Relaxed structures from a DFT study of the reaction MoF6* → MoF5* + F* on Si-terminated tetragonal MoSi2(112) precovered with 7.3 H per nm²

They can include metastable forms and reference structures, such as a clean host or a free molecule. Learned potentials proposed many of the starting structures, and made any amorphous part.

A slab (H9Mo24Si60), relaxed in rev-vdW-DF2 with the first 48 atoms held:
93
Lattice="12.8556 0 0 -3.222 9.6417 0 0 0 27.5" pbc="T T F"
Si 3.178 3.18 6
Si 9.606 3.18 6
Si -0.039 6.394 6
Si 6.389 6.394 6
Si 3.172 9.608 6
Si 9.6 9.608 6
Si 5.609 2.397 6.673
Si 12.036 2.397 6.673
Si 2.392 5.611 6.673
Si 8.82 5.611 6.673
Si -0.825 8.825 6.673
Si 5.603 8.825 6.673
Mo 1.581 1.583 7.321
Mo 8.009 1.583 7.321
Mo 4.793 4.797 7.321
Mo 11.22 4.797 7.321
Mo 1.576 8.011 7.321
Mo 8.004 8.011 7.321
Si 3.982 0.769 7.968
Si 10.41 0.769 7.968
Si 0.765 3.983 7.968
Si 7.193 3.983 7.968
Si 3.977 7.197 7.968
Si 10.404 7.197 7.968
Si 3.196 3.199 8.641
Si 9.624 3.199 8.641
Si -0.02 6.413 8.641
Si 6.407 6.413 8.641
Si 3.191 9.627 8.641
Si 9.619 9.627 8.641
Mo 5.597 2.385 9.289
Mo 12.024 2.385 9.289
Mo 2.38 5.599 9.289
Mo 8.808 5.599 9.289
Mo -0.836 8.813 9.289
Mo 5.591 8.813 9.289
Si 1.57 1.571 9.937
Si 7.997 1.571 9.937
Si 4.781 4.785 9.937
Si 11.209 4.785 9.937
Si 1.564 7.999 9.937
Si 7.992 7.999 9.937
Si 4 0.787 10.609
Si 10.428 0.787 10.609
Si 0.784 4.001 10.609
Si 7.212 4.001 10.609
Si 3.995 7.215 10.609
Si 10.423 7.215 10.609
Mo 3.176 3.211 11.291
Mo 9.599 3.172 11.267
Mo -0.031 6.392 11.292
Mo 6.402 6.401 11.325
Mo 3.206 9.616 11.287
Mo 9.601 9.618 11.314
Si 11.982 2.468 11.803
Si 8.894 5.554 11.804
Si 5.614 2.391 11.864
Si 2.383 5.624 11.869
Si -0.822 8.82 11.877
Si 5.596 8.821 11.881
Si 1.65 1.558 12.654
Si 8.026 1.611 12.734
Si 4.786 4.781 12.714
Si 1.571 8.015 12.685
Si 7.972 8.066 12.661
Si 11.21 4.77 12.84
Mo 4.017 0.792 13.117
Mo 10.438 0.796 13.223
Mo 0.821 4.032 13.225
Mo 7.208 4.001 13.234
Mo -2.391 7.225 13.22
Mo 3.976 7.237 13.232
Si 6.349 0.011 13.848
Si 3.215 3.127 13.867
Si 9.642 3.223 13.897
Si 0.013 6.382 13.862
Si 6.243 6.443 13.924
Si 9.67 9.479 13.903
Si -0.392 2.102 14.129
Si 8.522 6.017 14.129
Si 5.61 2.461 14.505
Si 2.647 5.447 14.512
Si -0.412 8.664 14.529
Si 5.418 9.174 14.512
H 10.299 0.45 14.941
H 0.337 3.443 14.945
H 9.94 6.598 14.927
H 3.403 7.146 14.891
H 6.956 3.809 14.959
H 5.554 2.357 16.003
H 2.569 5.384 16.012
H -0.557 8.616 16.031
H 5.37 9.035 16.007
